Relaxed structures: Cmcm Pd3Te2(010) on Fm-3m Cu(100)

2 cells of Pd3Te2(010) on 9 of Cu(100), with [001] along [011]; the film is strained by −2.3% and −5.0% in the plane and +4.7% along its normal. The learned potential PET-MAD placed the film on the substrate, for up to three pairs of terminations. DFT then relaxed up to 6 Å on each side of the interface, with the rest of the substrate held and the rest of the film rigid, and the same atoms of each slab alone.

The interface (63 Cu, 24 Pd and 16 Te atoms), relaxed in r2SCAN+rVV10:
103
Lattice="7.5718 0 0 0 7.5718 0 0 0 38.4" pbc="T T F"
Cu 0 2.523 7.286
Cu 2.524 2.523 7.286
Cu 5.048 2.523 7.286
Cu 0 5.047 7.286
Cu 2.524 5.047 7.286
Cu 5.048 5.047 7.286
Cu 0 7.57 7.286
Cu 2.524 7.57 7.286
Cu 5.048 7.57 7.286
Cu 1.261 1.261 9.004
Cu 3.785 1.261 9.004
Cu 6.309 1.261 9.004
Cu 1.261 3.784 9.004
Cu 3.785 3.784 9.004
Cu 6.309 3.784 9.004
Cu 1.261 6.308 9.004
Cu 3.785 6.308 9.004
Cu 6.309 6.308 9.004
Cu 0.001 0.001 10.782
Cu 2.525 0.001 10.782
Cu 5.048 0.001 10.782
Cu 0.001 2.525 10.782
Cu 2.525 2.525 10.782
Cu 5.048 2.525 10.782
Cu 0.001 5.049 10.782
Cu 2.525 5.049 10.782
Cu 5.048 5.049 10.782
Cu 1.262 1.262 12.536
Cu 3.786 1.262 12.536
Cu 6.31 1.262 12.536
Cu 1.262 3.786 12.536
Cu 3.786 3.786 12.536
Cu 6.31 3.786 12.536
Cu 1.262 6.31 12.536
Cu 3.786 6.31 12.536
Cu 6.31 6.31 12.536
Cu 0 0 14.332
Cu 2.519 0 14.313
Cu 5.052 -0.001 14.313
Cu 0 2.519 14.318
Cu 2.519 2.511 14.312
Cu 5.052 2.511 14.312
Cu 0 5.056 14.318
Cu 2.519 5.06 14.313
Cu 5.052 5.06 14.313
Cu 3.784 3.785 16.027
Cu 1.257 1.248 16.109
Cu 3.785 1.232 16.084
Cu 6.314 1.248 16.109
Cu 1.26 3.789 16.064
Cu 6.311 3.788 16.064
Cu 1.26 6.326 16.114
Cu 3.785 6.334 16.089
Cu 6.311 6.326 16.114
Cu 0 2.56 17.81
Cu 2.56 2.552 17.783
Cu 5.009 2.552 17.781
Cu 2.561 5.007 17.796
Cu 5.008 5.006 17.793
Cu 7.57 5.024 17.81
Cu 2.523 0.003 17.897
Cu 5.046 0.002 17.896
Cu 7.571 0.009 17.936
Pd 6.191 6.048 19.746
Pd 1.374 6.052 19.747
Pd 1.389 1.545 19.759
Pd 6.18 1.546 19.756
Te 3.781 5.489 20.548
Te 3.784 1.79 20.735
Te 7.569 3.769 20.685
Te 7.565 0.006 21.368
Pd 2.393 3.684 22.081
Pd 5.17 3.688 22.081
Pd 2.444 7.394 22.169
Pd 5.113 7.388 22.165
Pd 7.567 3.686 23.608
Pd 7.567 7.457 23.962
Te 1.893 1.823 24.222
Te 5.667 1.825 24.223
Te 1.9 5.534 24.21
Te 5.662 5.537 24.207
Pd 3.781 7.468 24.74
Pd 3.78 3.676 24.774
Pd 1.374 3.659 26.342
Pd 6.187 3.683 26.341
Pd 1.374 7.445 26.342
Pd 6.187 7.469 26.341
Te 3.782 3.67 27.518
Te 3.782 7.456 27.518
Te 7.566 1.779 27.659
Te 7.566 5.565 27.659
Pd 2.374 1.776 28.837
Pd 5.184 1.778 28.838
Pd 2.374 5.562 28.837
Pd 5.184 5.564 28.838
Pd 7.566 1.781 30.329
Pd 7.566 5.567 30.329
Te 1.864 3.675 31.047
Te 5.694 3.674 31.039
Te 1.864 7.461 31.047
Te 5.694 7.46 31.039
Pd 3.778 1.783 31.175
Pd 3.778 5.569 31.175

The strained slab of Cmcm Pd3Te2(010) alone (24 Pd and 16 Te atoms), relaxed in r2SCAN+rVV10:
40
Lattice="7.5718 0 0 0 7.5718 0 0 0 25.6" pbc="T T F"
Pd 6.238 1.588 7.073
Pd 1.309 5.376 7.088
Pd 1.436 1.749 7.236
Pd 6.113 5.536 7.236
Te 3.862 1.803 8.042
Te 3.688 5.589 8.042
Te 7.46 3.563 8.219
Te 0.082 7.354 8.221
Pd 2.317 3.667 9.418
Pd 5.225 7.461 9.417
Pd 5.079 3.729 9.484
Pd 2.463 7.506 9.486
Pd 7.564 3.609 11.027
Pd 7.552 7.409 11.027
Te 1.882 1.72 11.543
Te 5.651 1.734 11.546
Te 1.89 5.519 11.536
Te 5.669 5.507 11.533
Pd 3.76 3.616 12.08
Pd 3.786 7.39 12.08
Pd 1.366 3.651 13.643
Pd 6.179 3.675 13.642
Pd 1.366 7.437 13.643
Pd 6.179 7.461 13.642
Te 3.774 3.661 14.819
Te 3.774 7.447 14.819
Te 7.558 1.77 14.959
Te 7.558 5.556 14.959
Pd 2.366 1.767 16.137
Pd 5.176 1.769 16.139
Pd 2.366 5.553 16.137
Pd 5.176 5.555 16.139
Pd 7.558 1.772 17.63
Pd 7.558 5.558 17.63
Te 1.856 3.666 18.348
Te 5.686 3.666 18.339
Te 1.856 7.452 18.348
Te 5.686 7.452 18.339
Pd 3.77 1.774 18.475
Pd 3.77 5.56 18.475

The interface (63 Cu, 24 Pd and 16 Te atoms), relaxed in r2SCAN+rVV10:
103
Lattice="7.5718 0 0 0 7.5718 0 0 0 38.4" pbc="T T F"
Cu 0 2.523 6.642
Cu 2.524 2.523 6.642
Cu 5.048 2.523 6.642
Cu 0 5.047 6.642
Cu 2.524 5.047 6.642
Cu 5.048 5.047 6.642
Cu 0 7.57 6.642
Cu 2.524 7.57 6.642
Cu 5.048 7.57 6.642
Cu 1.261 1.261 8.36
Cu 3.785 1.261 8.36
Cu 6.309 1.261 8.36
Cu 1.261 3.784 8.36
Cu 3.785 3.784 8.36
Cu 6.309 3.784 8.36
Cu 1.261 6.308 8.36
Cu 3.785 6.308 8.36
Cu 6.309 6.308 8.36
Cu 0.001 0.001 10.138
Cu 2.525 0.001 10.138
Cu 5.048 0.001 10.138
Cu 0.001 2.525 10.138
Cu 2.525 2.525 10.138
Cu 5.048 2.525 10.138
Cu 0.001 5.049 10.138
Cu 2.525 5.049 10.138
Cu 5.048 5.049 10.138
Cu 1.262 1.262 11.892
Cu 3.786 1.262 11.892
Cu 6.31 1.262 11.892
Cu 1.262 3.786 11.892
Cu 3.786 3.786 11.892
Cu 6.31 3.786 11.892
Cu 1.262 6.31 11.892
Cu 3.786 6.31 11.892
Cu 6.31 6.31 11.892
Cu 2.543 0.004 13.681
Cu 2.534 2.536 13.676
Cu 5.04 2.533 13.666
Cu 7.563 2.524 13.681
Cu 0.001 5.056 13.672
Cu 2.546 5.065 13.667
Cu 5.047 5.063 13.674
Cu 5.045 7.57 13.669
Cu 7.568 7.565 13.675
Cu 6.268 1.237 15.419
Cu 1.274 1.256 15.411
Cu 1.273 3.818 15.404
Cu 6.289 3.812 15.434
Cu 1.296 6.315 15.436
Cu 3.793 1.281 15.47
Cu 3.809 3.83 15.454
Cu 3.834 6.35 15.5
Cu 6.301 6.299 15.472
Cu 7.53 2.51 17.069
Cu 7.564 7.532 17.13
Cu 2.552 0.052 17.249
Cu 2.484 2.62 17.157
Cu 5.042 2.566 17.181
Cu 0.015 5.004 17.201
Cu 2.614 5.094 17.184
Cu 5.081 0.058 17.353
Cu 5.119 5.057 17.392
Te 0.97 1.279 19.101
Pd 3.717 1.634 19.115
Pd 6.445 3.4 19.19
Pd 3.771 6.367 19.235
Pd 6.614 6.408 19.25
Te 1.417 4.961 19.43
Pd 5.37 0.778 21.076
Pd 5.21 4.834 21.228
Te 3.507 2.782 21.51
Te 7.017 2.875 21.776
Te 3.323 6.686 21.828
Te 7.252 6.635 21.86
Pd 1.483 1.134 22.245
Pd 1.536 4.487 22.287
Pd 3.937 1.05 23.709
Pd 6.659 1.006 23.785
Pd 3.898 4.812 23.794
Pd 6.643 4.797 23.81
Te 1.504 1.031 24.956
Te 1.504 4.817 24.956
Te 5.288 2.921 25.174
Te 5.288 6.707 25.174
Pd 0.117 2.924 26.265
Pd 2.884 2.924 26.264
Pd 0.117 6.71 26.265
Pd 2.884 6.71 26.264
Pd 5.287 2.916 27.827
Pd 5.287 6.702 27.827
Te 3.372 1.024 28.552
Te 7.204 1.026 28.555
Te 3.372 4.81 28.552
Te 7.204 4.812 28.555
Pd 1.501 2.918 28.762
Pd 1.501 6.704 28.762
Pd 3.938 2.916 30.382
Pd 6.645 2.92 30.384
Pd 3.938 6.702 30.382
Pd 6.645 6.706 30.384
Te 5.289 1.027 31.826
Te 5.289 4.813 31.826

The strained slab of Cmcm Pd3Te2(010) alone (24 Pd and 16 Te atoms), relaxed in r2SCAN+rVV10:
40
Lattice="7.5718 0 0 0 7.5718 0 0 0 26.88" pbc="T T F"
Te 1.521 6.731 6.595
Te 1.535 2.95 6.661
Pd 0.174 1.015 8.044
Pd 2.894 1.002 8.03
Pd 2.888 4.893 8.047
Pd 0.178 4.881 8.059
Pd 5.319 0.927 9.606
Pd 5.318 4.945 9.615
Te 3.551 2.937 9.715
Te 7.088 2.938 9.751
Te 3.347 6.731 10.011
Te 7.292 6.731 10.009
Pd 1.542 1.375 10.672
Pd 1.542 4.441 10.699
Pd 3.947 1.057 12.199
Pd 6.704 1.062 12.199
Pd 3.94 4.942 12.197
Pd 6.71 4.936 12.197
Te 1.54 1.106 13.311
Te 1.54 4.892 13.311
Te 5.325 2.996 13.53
Te 5.325 6.782 13.53
Pd 0.154 3 14.62
Pd 2.921 2.999 14.619
Pd 0.154 6.786 14.62
Pd 2.921 6.785 14.619
Pd 5.323 2.992 16.182
Pd 5.323 6.778 16.182
Te 3.409 1.1 16.907
Te 7.24 1.102 16.91
Te 3.409 4.886 16.907
Te 7.24 4.888 16.91
Pd 1.538 2.994 17.116
Pd 1.538 6.78 17.116
Pd 3.975 2.991 18.737
Pd 6.682 2.996 18.739
Pd 3.975 6.777 18.737
Pd 6.682 6.782 18.739
Te 5.326 1.102 20.181
Te 5.326 4.888 20.181

The interface (63 Cu, 24 Pd and 16 Te atoms), relaxed in r2SCAN+rVV10:
103
Lattice="7.5718 0 0 0 7.5718 0 0 0 38.4" pbc="T T F"
Cu 0 2.523 7.264
Cu 2.524 2.523 7.264
Cu 5.048 2.523 7.264
Cu 0 5.047 7.264
Cu 2.524 5.047 7.264
Cu 5.048 5.047 7.264
Cu 0 7.57 7.264
Cu 2.524 7.57 7.264
Cu 5.048 7.57 7.264
Cu 1.261 1.261 8.982
Cu 3.785 1.261 8.982
Cu 6.309 1.261 8.982
Cu 1.261 3.784 8.982
Cu 3.785 3.784 8.982
Cu 6.309 3.784 8.982
Cu 1.261 6.308 8.982
Cu 3.785 6.308 8.982
Cu 6.309 6.308 8.982
Cu 0.001 0.001 10.76
Cu 2.525 0.001 10.76
Cu 5.048 0.001 10.76
Cu 0.001 2.525 10.76
Cu 2.525 2.525 10.76
Cu 5.048 2.525 10.76
Cu 0.001 5.049 10.76
Cu 2.525 5.049 10.76
Cu 5.048 5.049 10.76
Cu 1.262 1.262 12.513
Cu 3.786 1.262 12.513
Cu 6.31 1.262 12.513
Cu 1.262 3.786 12.513
Cu 3.786 3.786 12.513
Cu 6.31 3.786 12.513
Cu 1.262 6.31 12.513
Cu 3.786 6.31 12.513
Cu 6.31 6.31 12.513
Cu 0.011 2.535 14.296
Cu 2.521 2.537 14.29
Cu 5.038 2.534 14.298
Cu 0.009 5.048 14.304
Cu 2.52 5.048 14.277
Cu 5.039 5.047 14.302
Cu 0.011 7.561 14.296
Cu 2.521 7.559 14.29
Cu 5.039 7.56 14.298
Cu 3.744 1.262 16.049
Cu 6.317 1.261 16.004
Cu 1.296 1.262 16.062
Cu 1.29 3.806 16.102
Cu 3.749 3.807 16.09
Cu 6.312 3.795 16.06
Cu 1.291 6.291 16.102
Cu 3.75 6.288 16.09
Cu 6.313 6.297 16.06
Cu 5.023 0.006 17.716
Cu 5.021 2.513 17.717
Cu 0.027 0.005 17.752
Cu 0.026 2.516 17.752
Cu 2.526 0 17.935
Cu 2.524 2.535 17.934
Cu 5.059 5.045 17.857
Cu 7.546 5.046 17.875
Cu 2.515 5.053 18.005
Pd 6.254 3.366 19.781
Pd 6.254 6.719 19.779
Te 4.4 1.256 19.989
Te 0.49 1.257 20.063
Te 4.191 5.042 20.325
Te 0.713 5.042 20.377
Pd 2.456 3.001 20.669
Pd 2.456 7.082 20.668
Pd 0.058 3.124 22.31
Pd 4.841 3.143 22.286
Pd 4.841 6.945 22.283
Pd 0.058 6.962 22.309
Te 2.455 3.116 23.512
Te 2.455 6.947 23.51
Te 6.21 1.256 23.62
Te 6.229 5.042 23.629
Pd 1.047 1.244 24.83
Pd 1.059 5.031 24.813
Pd 3.83 5.031 24.822
Pd 3.816 1.244 24.855
Pd 6.225 1.248 26.386
Pd 6.225 5.034 26.386
Te 0.542 3.144 26.919
Te 4.341 3.141 26.919
Te 0.542 6.93 26.919
Te 4.341 6.927 26.919
Pd 2.439 1.251 27.429
Pd 2.439 5.037 27.429
Pd 0.013 1.246 28.96
Pd 4.864 1.246 28.968
Pd 0.013 5.032 28.96
Pd 4.864 5.032 28.968
Te 2.437 1.246 30.154
Te 2.437 5.032 30.154
Te 6.24 3.139 30.433
Te 6.24 6.924 30.433
Pd 1.085 3.139 31.224
Pd 3.813 3.138 31.188
Pd 1.085 6.925 31.224
Pd 3.813 6.924 31.188

The strained slab of Cmcm Pd3Te2(010) alone (24 Pd and 16 Te atoms), relaxed in r2SCAN+rVV10:
40
Lattice="7.5718 0 0 0 7.5718 0 0 0 25.6" pbc="T T F"
Te 0.629 5.382 6.953
Te 4.207 5.379 6.952
Te 0.528 1.428 7.642
Te 4.31 1.425 7.642
Pd 6.204 7.138 7.764
Pd 6.205 3.985 7.943
Pd 2.418 7.163 8.144
Pd 2.414 3.89 8.472
Pd 0.379 5.757 9.562
Pd 4.455 5.75 9.56
Pd 0.073 2.696 9.896
Pd 4.765 2.695 9.896
Te 2.42 6.938 10.842
Te 2.419 3.149 11.032
Te 6.205 0.803 11.091
Te 6.204 4.639 11.153
Pd 1.03 1.223 12.328
Pd 3.808 1.223 12.329
Pd 1.033 5.127 12.299
Pd 3.804 5.125 12.3
Pd 6.204 1.249 13.844
Pd 6.204 5.035 13.844
Te 0.521 3.145 14.376
Te 4.32 3.142 14.376
Te 0.521 6.931 14.376
Te 4.32 6.928 14.376
Pd 2.418 1.252 14.886
Pd 2.418 5.038 14.886
Pd 4.843 1.247 16.425
Pd 7.564 1.246 16.417
Pd 4.843 5.033 16.425
Pd 7.564 5.032 16.417
Te 2.416 1.247 17.612
Te 2.416 5.033 17.612
Te 6.219 3.139 17.89
Te 6.219 6.925 17.89
Pd 3.792 3.139 18.645
Pd 3.792 6.925 18.645
Pd 1.064 3.14 18.681
Pd 1.064 6.926 18.681
